Relaxed point defects in Rh4Cu4Zr8InSn7 (P2)

Each is one defect in a periodic cell, named by the atoms that it adds and removes. Nearby atoms may have rearranged, and its site needn't be the most stable one. Unless it was free, the lattice is the bulk crystal's, which may come from another functional.

One Zr vacancy (Cu16In4Rh16Sn28Zr31), relaxed in r2SCAN:
95
Lattice="0 12.5508 0 0.0298 -6.2754 12.5222 12.5133 25.1015 -12.4922" pbc="T T T"
Rh 10.965 25.108 -10.912
Rh 10.935 31.352 -10.913
Zr 9.458 23.546 -9.369
Zr 9.413 29.812 -9.362
Zr 12.506 32.922 -9.393
Zr 12.508 26.682 -9.327
Rh 10.972 21.959 -7.791
Cu 7.837 25.106 -7.805
Rh 10.958 28.245 -7.786
Sn 6.269 14.095 -6.239
Sn 9.39 17.308 -6.236
Zr 9.386 20.43 -6.249
Sn 9.389 23.57 -6.239
Sn 12.52 26.637 -6.214
Zr 9.394 26.706 -6.234
Sn 12.524 32.922 -6.226
Cu 4.692 12.55 -4.678
Rh 7.826 15.7 -4.683
Cu 10.96 18.838 -4.674
Rh 7.802 21.959 -4.699
Cu 10.957 25.101 -4.668
Sn 3.156 7.855 -3.124
Sn 6.211 10.97 -3.106
Sn 3.171 14.134 -3.129
Zr 6.305 14.113 -3.11
Sn 6.221 17.264 -3.124
Zr 9.357 17.271 -3.112
Zr 6.277 20.389 -3.101
Sn 9.424 20.406 -3.103
Zr 9.357 23.533 -3.116
Sn 12.486 23.529 -3.098
Sn 9.433 26.685 -3.107
Sn 12.485 29.815 -3.101
Rh 1.583 12.547 -1.573
Cu 4.704 15.698 -1.586
Rh 7.851 25.068 -1.574
Cu 10.958 28.254 -1.552
Cu 4.676 9.392 -1.54
Rh 7.822 18.817 -1.546
Cu 10.962 21.968 -1.543
Zr 0.005 4.748 0.012
Zr 3.115 7.767 0.035
Sn 3.134 10.93 0.015
Zr 0.009 10.997 0.007
Zr 6.266 10.983 0.022
Zr 3.196 14.069 0.001
In 6.296 14.158 0.002
Sn 3.12 17.182 -0.023
Sn 9.412 17.224 0.02
Zr 6.254 17.255 0.026
In 6.236 20.39 0.048
Zr 9.395 20.354 0.038
Sn 9.399 23.479 0.027
Zr 9.415 26.623 0.018
In 12.535 26.725 0.024
Cu 1.669 3.198 1.637
Cu 1.588 9.421 1.578
Rh 4.714 12.532 1.589
Cu 7.877 15.702 1.587
Cu 7.83 21.943 1.605
Rh 4.626 6.154 1.682
Sn 0.066 4.703 3.131
Zr 6.22 7.809 3.149
Sn 3.091 7.855 3.148
Sn 0.069 10.98 3.132
Zr 3.185 10.985 3.145
Sn 6.33 10.973 3.147
Sn 3.109 14.124 3.135
Zr 6.248 14.123 3.097
Sn 9.387 14.136 3.149
Sn 6.363 17.243 3.154
Sn 9.381 20.408 3.16
Cu 1.632 6.241 4.656
Rh 4.728 9.405 4.713
Cu 1.585 12.55 4.709
Cu 7.837 12.574 4.711
Rh 4.706 15.729 4.658
Zr 3.132 1.627 6.245
Zr 0.03 4.676 6.242
Sn 6.265 14.123 6.248
Zr 0.019 -1.597 6.258
Sn 3.143 4.757 6.259
Zr 3.171 7.86 6.26
Sn 3.152 11.023 6.26
Zr 6.281 10.961 6.268
Zr 6.27 17.258 6.269
Rh 1.587 3.148 7.824
Rh 1.586 9.41 7.814
Cu 4.715 12.578 7.81
Zr 0.05 1.568 9.406
Zr 3.12 4.709 9.408
Zr 0.064 7.844 9.396
Zr 3.126 10.996 9.368
Rh 1.606 -0.02 10.94
In 0.032 -4.674 12.512

One Rh vacancy (Cu16In4Rh15Sn28Zr32), relaxed in r2SCAN:
95
Lattice="0 12.5508 0 0.0298 -6.2754 12.5222 12.5133 25.1015 -12.4922" pbc="T T T"
Rh 10.944 25.079 -10.908
Rh 10.935 31.355 -10.907
Zr 9.429 23.537 -9.368
Zr 12.487 26.662 -9.37
Zr 9.432 29.818 -9.362
Zr 12.494 32.947 -9.379
Rh 10.964 21.972 -7.804
Cu 7.82 25.103 -7.807
Rh 10.962 28.245 -7.795
Zr 6.256 17.229 -6.243
Sn 9.391 17.298 -6.237
Zr 9.393 20.432 -6.24
Sn 9.392 23.571 -6.238
Zr 9.39 26.705 -6.238
Rh 7.82 15.691 -4.682
Cu 10.961 18.834 -4.671
Rh 7.816 21.97 -4.683
Cu 10.957 25.106 -4.671
Sn 3.16 7.857 -3.122
Sn 6.206 10.978 -3.101
Sn 3.164 14.134 -3.111
Zr 6.291 14.11 -3.105
Sn 6.209 17.251 -3.11
Zr 9.355 17.267 -3.111
Zr 6.29 20.393 -3.106
Sn 9.431 20.41 -3.106
Zr 9.349 23.544 -3.107
Sn 12.482 23.526 -3.1
Sn 9.423 26.676 -3.1
Sn 12.487 29.808 -3.094
Cu 4.688 9.427 -1.558
Rh 1.594 12.541 -1.57
Cu 4.679 15.677 -1.553
Rh 7.841 18.806 -1.565
Cu 10.956 21.968 -1.546
Rh 7.817 25.067 -1.544
Cu 10.955 28.242 -1.548
In 0.016 1.612 0.003
Zr 0.001 4.717 0.004
Zr 3.136 7.786 0.007
In 0.004 7.891 0.001
Sn 3.159 10.938 0.021
In 6.245 14.155 0.034
Sn 3.137 17.189 0.007
Sn 9.4 17.207 0.026
Zr 6.264 17.274 0.019
Zr 9.407 20.349 0.027
In 6.27 20.464 0.014
Sn 9.391 23.488 0.026
Zr 9.404 26.618 0.027
Zr 12.541 29.822 0.031
Zr 6.212 11.053 0.078
Zr 3.184 14.01 0.067
Cu 1.599 3.13 1.578
Rh 4.698 6.254 1.603
Cu 1.605 9.436 1.584
Cu 7.84 15.675 1.601
Cu 7.844 21.981 1.593
Sn 0.066 4.703 3.129
Zr 3.189 4.722 3.141
Zr 6.245 7.837 3.134
Sn 3.113 7.883 3.13
Sn 0.087 10.983 3.127
Sn 6.333 11.011 3.13
Zr 3.277 11.075 3.054
Sn 3.119 14.11 3.121
Zr 6.188 14.057 3.083
Sn 6.333 17.237 3.14
Sn 9.366 14.131 3.153
Sn 9.377 20.409 3.153
Cu 1.59 6.29 4.698
Rh 4.711 9.446 4.684
Cu 1.601 12.553 4.687
Cu 7.849 12.563 4.712
Rh 4.731 15.676 4.694
Sn 3.15 11.03 6.243
Zr 0.019 -1.592 6.257
Sn 0.018 1.539 6.26
Zr 3.153 1.608 6.27
Zr 0.017 4.682 6.26
Sn 3.154 4.747 6.26
Sn 0.018 7.818 6.26
Sn 6.281 7.82 6.268
Zr 3.158 7.893 6.259
Sn 6.29 14.086 6.261
Zr 6.282 17.223 6.271
Rh 1.585 3.145 7.823
Cu 4.716 6.282 7.831
Rh 1.591 9.421 7.82
Cu 4.718 12.556 7.83
Zr 0.052 1.561 9.404
Zr 3.113 4.716 9.388
Zr 0.06 7.838 9.407
Zr 3.12 10.987 9.389
Rh 1.608 -0.028 10.941

One Cu vacancy (Cu15In4Rh16Sn28Zr32), relaxed in r2SCAN:
95
Lattice="0 12.5508 0 0.0298 -6.2754 12.5222 12.5133 25.1015 -12.4922" pbc="T T T"
In 12.511 32.995 -12.489
Rh 10.979 25.126 -10.898
Rh 10.934 31.364 -10.916
Zr 9.432 23.552 -9.374
Zr 9.415 29.82 -9.354
Zr 12.489 32.946 -9.372
Cu 7.822 18.836 -7.799
Rh 10.96 21.976 -7.795
Rh 10.958 28.235 -7.776
Sn 9.393 17.305 -6.231
Zr 9.392 20.437 -6.236
Zr 12.527 23.502 -6.224
Sn 9.387 23.577 -6.241
Zr 9.389 26.703 -6.234
Sn 12.524 32.915 -6.238
Rh 7.828 15.694 -4.685
Cu 10.965 18.842 -4.665
Rh 7.821 21.97 -4.684
Cu 10.961 25.11 -4.666
Sn 3.163 7.859 -3.122
Sn 6.207 10.981 -3.117
Sn 3.179 14.139 -3.116
Zr 6.302 14.112 -3.118
Sn 6.224 17.261 -3.117
Zr 9.363 17.273 -3.11
Zr 6.293 20.393 -3.105
Sn 9.441 20.414 -3.096
Zr 9.358 23.546 -3.115
Sn 12.485 23.535 -3.088
Sn 9.439 26.693 -3.103
Sn 12.491 29.824 -3.085
Cu 4.681 9.419 -1.565
Rh 1.588 12.57 -1.551
Cu 4.71 15.69 -1.582
Rh 7.851 18.813 -1.561
Rh 7.854 25.079 -1.574
Cu 10.968 21.986 -1.537
Cu 10.967 28.261 -1.54
Zr 0.044 4.738 0.037
Zr 3.128 7.791 0.009
Sn 3.144 10.941 0.013
Zr 0.025 10.993 0.026
Zr 6.278 10.99 0.013
In 6.288 14.165 0.009
Sn 3.136 17.175 -0.031
Sn 9.424 17.233 0.031
Zr 6.278 17.267 0.012
In 6.257 20.431 0.015
Zr 9.387 20.373 0.042
In 12.498 20.404 -0.019
Sn 9.417 23.495 0.026
Zr 9.414 26.632 0.025
Zr 3.176 14.103 0.052
Rh 4.667 6.223 1.592
Cu 1.591 9.411 1.587
Rh 4.716 12.524 1.587
Cu 7.864 15.703 1.596
Cu 7.85 21.968 1.603
Zr 3.05 4.568 3.012
Sn 0.033 4.704 3.132
Sn 3.104 7.811 3.143
Zr 6.233 7.822 3.122
Sn 0.066 10.995 3.143
Zr 3.19 10.967 3.149
Sn 3.092 14.081 3.136
Zr 6.252 14.116 3.128
Sn 6.3 17.252 3.143
Zr 0.023 1.612 3.159
Sn 6.331 10.972 3.152
Sn 9.38 14.138 3.158
Sn 9.387 20.414 3.164
Cu 1.575 6.264 4.689
Rh 4.714 9.401 4.708
Cu 1.584 12.542 4.723
Rh 4.696 15.683 4.688
Cu 7.848 18.826 4.709
Sn 3.144 4.746 6.232
Sn 0.017 1.538 6.278
Zr 3.15 1.606 6.271
Zr 0.015 4.682 6.27
Sn 6.287 7.808 6.271
Zr 3.145 7.873 6.265
Zr 6.285 10.949 6.274
Sn 3.157 11.018 6.27
Sn 6.282 14.091 6.27
Zr 6.273 17.22 6.264
Rh 1.584 3.153 7.832
Cu 4.712 6.274 7.825
Rh 1.586 9.417 7.825
Cu 4.723 12.56 7.831
Zr 0.053 1.574 9.409
Zr 3.107 4.724 9.395
Zr 0.07 7.861 9.391
Zr 3.129 10.995 9.385
Rh 1.593 -0.016 10.939

One In vacancy (Cu16In3Rh16Sn28Zr32), relaxed in r2SCAN:
95
Lattice="0 12.5508 0 0.0298 -6.2754 12.5222 12.5133 25.1015 -12.4922" pbc="T T T"
Rh 10.946 25.081 -10.91
Rh 10.947 31.353 -10.912
Zr 9.468 23.577 -9.404
Zr 9.413 29.818 -9.357
Zr 12.492 32.938 -9.383
Zr 12.478 26.665 -9.333
Cu 7.824 18.837 -7.804
Rh 10.969 21.984 -7.812
Cu 7.834 25.104 -7.815
Rh 10.971 28.222 -7.789
Zr 9.394 20.438 -6.251
Sn 12.523 32.912 -6.255
Sn 6.257 14.087 -6.246
Zr 6.257 17.229 -6.246
Sn 9.392 17.295 -6.245
Sn 6.257 20.367 -6.246
Zr 6.257 23.502 -6.246
Zr 12.525 23.5 -6.234
Sn 9.391 23.57 -6.244
Zr 9.392 26.693 -6.23
Rh 7.827 15.683 -4.686
Cu 10.963 18.833 -4.684
Rh 7.833 21.968 -4.674
Cu 10.964 25.089 -4.661
Sn 3.157 7.864 -3.119
Sn 6.209 10.98 -3.116
Zr 6.306 14.105 -3.1
Sn 3.169 14.157 -3.116
Sn 6.218 17.257 -3.117
Zr 9.35 17.255 -3.128
Zr 6.282 20.401 -3.097
Sn 9.435 20.375 -3.113
Zr 9.382 23.506 -3.093
Sn 12.517 23.52 -3.099
Sn 9.436 26.669 -3.109
Sn 12.455 29.811 -3.093
Cu 4.664 9.437 -1.56
Cu 4.702 15.69 -1.564
Rh 7.838 18.82 -1.556
Rh 7.867 25.061 -1.573
Cu 10.96 28.238 -1.552
Cu 10.969 21.938 -1.53
Zr 0 4.757 0
Zr 3.125 7.792 0.007
In 0 7.883 0
Zr 0 10.947 0
Sn 3.127 10.941 0.047
Zr 6.272 11.002 0.012
Zr 3.19 14.062 0.014
In 6.303 14.163 0.013
Sn 3.133 17.199 -0.017
Sn 9.416 17.216 -0.017
Zr 6.271 17.277 0.018
Zr 9.353 20.338 0.016
In 6.24 20.438 0.017
Sn 9.41 23.474 0.047
Zr 9.418 26.618 0.023
Cu 1.574 3.112 1.56
Rh 4.676 6.234 1.603
Cu 1.584 9.412 1.582
Rh 4.705 12.545 1.586
Cu 7.88 15.712 1.59
Cu 7.841 21.965 1.594
Sn 0.026 4.694 3.129
Zr 3.161 4.68 3.122
Sn 3.108 7.843 3.139
Zr 6.237 7.83 3.13
Sn 0.088 10.985 3.123
Sn 6.325 10.981 3.147
Sn 3.108 14.1 3.143
Zr 6.262 14.126 3.127
Sn 9.386 14.14 3.149
Sn 6.334 17.256 3.146
Sn 9.374 20.433 3.146
Zr 3.193 10.979 3.158
Cu 1.58 0.007 4.714
Cu 1.579 6.263 4.691
Rh 4.716 9.408 4.715
Rh 4.71 15.693 4.704
Sn 0.02 1.535 6.285
Zr 3.149 1.612 6.281
Zr 0.018 4.674 6.264
Sn 3.153 4.744 6.274
Zr 3.151 7.867 6.26
Sn 3.152 11.019 6.275
Rh 1.574 3.158 7.842
Cu 4.709 6.277 7.844
Rh 1.572 9.396 7.819
Cu 4.719 12.562 7.834
Zr 0.051 1.561 9.413
Zr 3.075 4.751 9.434
Zr 0.065 7.838 9.362
Zr 3.13 10.992 9.386
Rh 1.596 -0.024 10.942
Rh 1.598 6.255 10.94

One Sn vacancy (Cu16In4Rh16Sn27Zr32), relaxed in r2SCAN:
95
Lattice="0 12.5508 0 0.0298 -6.2754 12.5222 12.5133 25.1015 -12.4922" pbc="T T T"
Rh 10.953 25.094 -10.908
Zr 9.435 23.547 -9.365
Zr 12.517 26.696 -9.397
Zr 9.419 29.804 -9.366
Zr 12.483 32.947 -9.362
Cu 7.826 18.825 -7.806
Rh 10.961 21.975 -7.793
Rh 10.968 28.243 -7.801
Sn 6.258 14.09 -6.249
Sn 9.392 17.294 -6.239
Zr 9.392 20.429 -6.239
Zr 6.257 23.513 -6.238
Sn 9.392 23.573 -6.239
Sn 12.527 26.64 -6.228
Zr 9.392 26.707 -6.239
Sn 12.526 32.917 -6.225
Cu 4.685 12.57 -4.678
Rh 7.817 15.692 -4.676
Cu 10.959 18.825 -4.671
Rh 7.824 21.975 -4.684
Cu 10.967 25.108 -4.666
Sn 3.195 7.855 -3.123
Sn 6.209 10.99 -3.115
Sn 3.133 14.142 -3.119
Zr 6.268 14.145 -3.08
Sn 6.204 17.282 -3.118
Zr 9.366 17.254 -3.111
Zr 6.302 20.396 -3.115
Sn 9.43 20.404 -3.107
Zr 9.35 23.547 -3.112
Sn 12.473 23.5 -3.097
Sn 9.436 26.681 -3.11
Sn 12.485 29.794 -3.096
Cu 4.684 9.424 -1.567
Rh 1.584 12.531 -1.576
Rh 7.85 18.789 -1.557
Rh 7.832 25.094 -1.57
Cu 4.673 15.718 -1.547
Cu 10.947 21.972 -1.547
Cu 10.974 28.228 -1.548
Zr 3.136 7.829 0.007
In 0.008 7.888 0.036
Sn 3.136 10.935 0.007
Zr 0.003 11.002 0
Zr 6.268 11.002 0.015
Zr 3.136 14.058 0.007
In 6.268 14.181 0.036
Sn 9.425 17.21 0.026
Zr 6.291 17.291 0.008
Zr 9.409 20.347 0.027
In 6.264 20.439 -0.021
Sn 9.39 23.485 0.019
Zr 12.523 23.566 0.037
Zr 9.406 26.622 0.018
Cu 1.598 3.168 1.562
Rh 4.704 6.272 1.617
Cu 1.587 9.424 1.582
Rh 4.688 12.531 1.591
Cu 7.867 15.697 1.592
Cu 7.841 21.953 1.593
Rh 10.965 25.065 1.602
Sn 0.067 4.731 3.133
Zr 6.209 7.8 3.099
Sn 3.077 7.855 3.138
Sn 0.063 10.99 3.13
Zr 3.183 10.993 3.141
Sn 6.329 10.968 3.14
Sn 3.139 14.142 3.134
Zr 6.259 14.107 3.137
Sn 6.342 17.224 3.142
Zr 3.203 4.72 3.177
Sn 9.385 14.129 3.152
Sn 9.379 20.405 3.155
Cu 1.586 0.02 4.693
Cu 1.583 6.279 4.715
Rh 4.712 9.405 4.7
Rh 4.709 15.709 4.718
Cu 7.848 18.833 4.711
Zr 0.015 -1.588 6.253
Zr 3.148 1.606 6.269
Zr 0.016 4.67 6.272
Sn 3.146 4.749 6.286
Zr 3.153 7.881 6.268
Zr 6.285 10.946 6.265
Sn 3.155 11.024 6.251
Sn 6.288 14.091 6.27
Rh 1.589 3.129 7.838
Rh 1.592 9.434 7.819
Cu 4.719 12.554 7.822
Zr 0.092 1.525 9.439
Zr 3.118 4.718 9.396
Zr 0.043 7.832 9.4
Zr 3.099 10.996 9.361
Rh 1.597 -0.003 10.92
In 0.033 -4.645 12.501
